Relaxed structures: amorphous Ti50Nb33Ta17 oxide

A learned potential made each cell by melting and quenching, and DFT then relaxed it at 0 K.

A cell of the glass, with its volume free (Nb10O70Ta6Ti15), relaxed in r2SCAN+rVV10:
101
Lattice="10.9172 0 0 0 10.9172 0 0 0 10.9172" pbc="T T T"
O 7.672 3.733 0.186
Ti 8.21 10.228 0.219
O 4.234 8.211 0.364
Ta 1.889 8.347 0.406
O 7.382 0.92 0.559
Nb 0.251 1.77 0.579
O 7.79 7.007 0.582
O 2.64 10.212 0.565
Ti 5.897 7.25 0.734
O 10.198 0.306 0.849
O 5.116 2.851 0.782
Ta 3.121 3.226 0.812
O 0.09 8.282 0.91
Nb 9.399 4.462 0.951
O 5.061 0.155 1.496
O 1.858 1.812 1.524
Ti 6.382 4.041 1.537
O 5.546 5.662 1.472
Ti 4.248 9.516 1.841
O 8.591 9.315 1.958
O 10.313 3.172 2.068
O 8.039 4.876 2.235
O 2.513 8.233 2.198
O 10.026 6.199 2.311
O 5.887 8.461 2.267
O 3.251 4.004 2.55
Ti 10.071 8.148 2.519
O 6.258 3.083 3.082
Ti 7.292 8.913 3.492
O 3.771 9.891 3.515
O 0.476 8.611 3.642
Ti 8.966 5.802 3.827
O 8.729 7.686 3.903
O 1.301 2.888 3.991
O 9.907 1.081 4.165
Nb 10.313 2.733 4.172
Nb 2.355 8.778 4.174
O 3.752 7.328 4.26
Nb 2.977 3.653 4.413
O 8.684 3.867 4.362
O 6.999 5.804 4.373
O 7.225 10.393 4.383
Ti 6.732 3.992 4.544
O 4.78 4.685 4.801
O 10.572 5.651 4.811
O 3.702 2.023 4.874
O 6.276 8.221 5.049
O 2.005 10.525 5.053
Ta 5.191 6.591 5.226
O 2.031 4.723 5.699
O 2.107 8.194 6.031
O 4.724 10.417 5.967
Ta 3.203 0.568 6.126
O 10.665 3.175 6.135
Ti 6.522 9.921 6.14
O 6.825 3.466 6.279
Ta 0.294 5.066 6.512
O 4.112 6.664 6.744
O 8.338 9.436 6.812
O 6.887 0.727 6.864
O 1.877 1.848 6.941
O 9.304 5.3 6.94
O 6.377 6.005 6.947
O 10.212 0.725 7.406
O 4.393 1.775 7.401
Nb 6.121 2.219 7.603
O 0.06 8.945 7.57
Ti 0.373 2.15 7.693
Ti 7.769 4.868 7.695
Nb 1.85 8.208 7.834
O 6.02 9.015 7.791
O 2.592 10.436 7.791
O 1.039 6.389 7.869
Nb 9.516 9.99 8.033
O 0.579 3.988 8.327
O 3.193 4.88 8.269
Nb 4.907 5.795 8.31
O 8.192 3.075 8.394
O 5.81 4.199 8.558
O 3.547 8.12 8.693
O 8.048 6.119 9.001
Ti 5.248 8.88 9.322
O 8.739 0.358 9.492
O 6.325 1.752 9.455
Ta 1.81 5.023 9.527
Nb 2.571 0.069 9.638
O 0.998 1.264 9.627
O 1.426 9.312 9.633
O 5.622 6.902 9.709
O 9.193 8.868 9.731
O 4.542 10.63 9.666
Ti 8.175 2.096 9.947
Ti 8.957 7.067 10.163
O 1.807 6.734 10.339
O 3.478 1.71 10.417
O 9.816 2.879 10.553
O 10.16 5.653 10.615
O 6.68 9.318 10.626
O 3.453 4.752 10.669
Ti 5.319 1.081 10.914
O 1.33 3.694 10.894

A cell of the glass, with its volume free (Nb11O72Ta5Ti16), relaxed in r2SCAN+rVV10:
104
Lattice="10.8946 0 0 0 10.8946 0 0 0 10.8946" pbc="T T T"
O 6.072 9.773 0.022
Ti 3.582 1.741 0.075
O 2.653 3.324 0.054
Ta 6.03 4.003 0.204
Nb 2.185 9.761 0.474
Ti 8.661 2.001 0.747
O 9.515 3.904 0.852
Nb 8.06 7.14 0.866
O 0.541 10.489 0.975
O 4.979 2.566 1.135
O 5.046 5.24 1.339
O 9.666 6.493 1.342
O 3.217 0.578 1.469
O 8.14 8.911 1.539
O 6.986 0.985 1.663
O 7.26 3.476 1.718
Ti 6.761 10.11 1.721
O 2.857 8.899 2.011
O 9.456 1.129 2.119
Ti 10.166 4.919 2.382
O 6.853 6.743 2.423
O 0.738 3.942 2.49
Ti 10.721 10.81 2.62
O 5.525 9.157 2.679
Ti 6.214 2.394 2.814
Ti 3.105 1.42 3.238
O 2.975 3.131 3.195
Ta 5.312 5.599 3.153
O 3.4 5.846 3.222
O 10.849 9.073 3.2
O 1.295 0.735 3.361
O 0.588 6.193 3.407
Ti 3.89 8.542 3.512
Ti 1.999 4.709 3.628
O 5.559 3.868 3.727
O 4.919 1.176 3.759
O 7.672 10.029 3.761
O 9.192 4.842 3.903
Ti 7.121 8.178 3.888
O 7.575 2.11 4.118
O 8.81 7.557 4.15
O 5.15 7.293 4.232
Ti 0.522 7.78 4.269
O 10.066 0.324 4.632
O 2.326 7.989 4.737
O 3.905 9.819 4.764
Nb 8.186 0.64 4.951
O 7.037 5.898 4.981
O 0.294 2.773 5.118
O 2.79 1.21 5.187
Nb 0.853 1.065 5.41
Ta 9.011 6.055 5.407
O 1.924 4.618 5.462
Ti 4.627 0.655 5.666
O 6.692 8.403 5.719
O 6.409 0.002 5.803
O 10.544 7.399 5.872
O 4.927 5.067 6.06
O 1.036 9.941 6.129
O 4.882 2.211 6.484
O 10.102 4.756 6.455
Nb 5.951 6.681 6.485
Nb 2.961 8.912 6.468
O 8.488 1.194 6.719
O 4.199 7.595 6.722
Nb 0.821 3.886 6.815
O 8.903 9.459 6.88
O 8.048 6.631 7.071
Ti 7.098 9.694 7.117
O 0.988 1.727 7.22
O 3.996 10.373 7.185
Nb 5.095 3.828 7.466
Nb 10.67 9.102 7.452
O 3.141 3.691 7.741
O 6.856 3.203 7.752
O 1.332 5.507 7.907
O 1.799 8.299 7.878
O 6.033 5.772 8.17
O 6.057 8.677 8.221
O 6.755 0.186 8.369
O 9.664 2.596 8.532
Ta 7.957 1.818 8.578
O 10.405 7.645 8.629
O 10.8 10.538 8.614
O 0.996 3.336 8.941
Ti 7.833 6.201 8.947
Ti 0.545 1.354 9.22
O 9.163 5.077 9.181
Ta 1.184 6.925 9.31
Nb 2.651 4.451 9.445
Nb 5.176 10.121 9.359
O 4.781 3.975 9.559
O 3.051 6.274 9.636
O 4.688 1.053 9.673
O 8.163 7.693 9.935
Ti 10.332 3.921 10.042
O 3.537 9.465 9.958
O 2.051 0.748 10.061
O 8.451 0.849 10.225
O 7.356 2.966 10.154
O 0.728 5.348 10.383
O 10.602 2.068 10.702
O 7.08 5.652 10.746
O 1.311 8.23 10.703

A cell of the glass, with its volume free (Nb10O72Ta6Ti16), relaxed in r2SCAN+rVV10:
104
Lattice="10.7972 0 0 0 10.7972 0 0 0 10.7972" pbc="T T T"
Ti 5.738 4.214 0.226
Ta 1.382 8.688 0.229
O 1.996 10.424 0.206
O 3.865 4.562 0.265
O 9.436 2.516 0.437
O 3.38 1.836 0.636
Nb 6.348 7.297 0.992
O 4.363 7.036 1.094
Ti 2.598 3.462 1.224
Nb 10.261 3.916 1.443
O 1.283 4.898 1.359
O 10.041 6.16 1.39
O 10.622 8.908 1.516
O 7.239 0.075 1.584
Ti 5.693 1.076 1.568
O 6.193 2.869 1.615
O 6.455 5.303 1.62
O 2.065 7.751 1.731
Ta 8.977 9.735 1.889
O 7.957 7.965 2.034
O 0.684 2.721 2.315
O 9.888 0.516 2.508
O 8.781 3.857 2.564
Ti 0.774 6.451 2.554
O 3.459 3.482 2.735
O 5.726 7.994 2.843
Nb 3.807 7.417 2.919
O 4.731 0.314 2.954
Ti 7.042 4.181 3.17
O 2.537 5.944 3.266
O 2.009 0.549 3.49
Nb 0.38 1.279 3.672
O 10.769 5.264 3.707
O 7.366 5.868 3.783
O 0.666 7.856 3.925
O 8.426 9.416 3.899
O 3.255 8.859 3.985
Nb 7.401 7.672 4.106
O 5.46 3.841 4.207
Ti 3.644 4.615 4.174
O 4.595 6.284 4.327
Nb 3.787 0.027 4.548
O 10.388 2.686 4.943
O 2.021 3.893 4.929
O 10.685 10.65 4.919
O 7.577 3.465 5.051
O 8.004 1.082 5.213
O 3.628 1.762 5.161
O 8.814 7.16 5.335
Ta 0.23 4.733 5.512
O 6.166 7.808 5.546
Nb 1.484 8.251 5.509
Ti 8.917 10.42 5.535
O 5.251 10.39 5.688
O 2.738 6.971 5.955
O 2.252 10.005 5.972
Ti 6.017 3.707 6.097
O 4.098 4.512 6.102
O 0.273 6.557 6.214
Ta 8.889 2.514 6.333
O 1.459 1.66 6.391
O 9.417 4.434 6.383
Ti 4.491 6.77 6.488
Ta 2.882 2.931 6.568
O 8.209 9.184 6.727
O 0.094 8.931 6.827
Ti 9.501 7.61 6.881
Ti 0.736 0.119 6.965
O 9.698 0.786 6.969
Ti 6.033 9.22 6.955
O 4.851 2.452 7.092
O 1.312 4.24 7.14
O 6.422 5.249 7.073
O 4.429 8.431 7.216
O 7.238 2.598 7.42
O 4.055 6.092 8.183
O 6.639 7.724 8.16
O 9.924 2.937 8.303
O 9.032 6.428 8.311
O 6.391 10.435 8.398
O 2.566 2.794 8.517
Nb 5.728 1.544 8.601
O 1.118 0.328 8.698
Ta 7.109 6.078 8.694
O 3.921 0.676 8.756
Nb 0.897 3.934 9.014
O 1.838 5.403 9.534
O 7.595 1.395 9.615
O 5.346 2.94 9.699
Ti 8.652 2.886 9.663
Nb 2.509 1.146 9.847
O 7.443 4.295 9.824
Ti 3.561 6.249 9.884
O 0.053 7.837 9.903
O 2.767 7.889 9.964
O 5.655 6.032 10.106
O 10.139 4.663 10.188
Ti 7.095 10.35 10.297
Ti 9.716 6.521 10.388
O 1.246 2.737 10.485
O 7.931 6.827 10.518
O 5.491 0.562 10.658
O 6.153 8.789 10.732
O 8.759 9.803 10.749
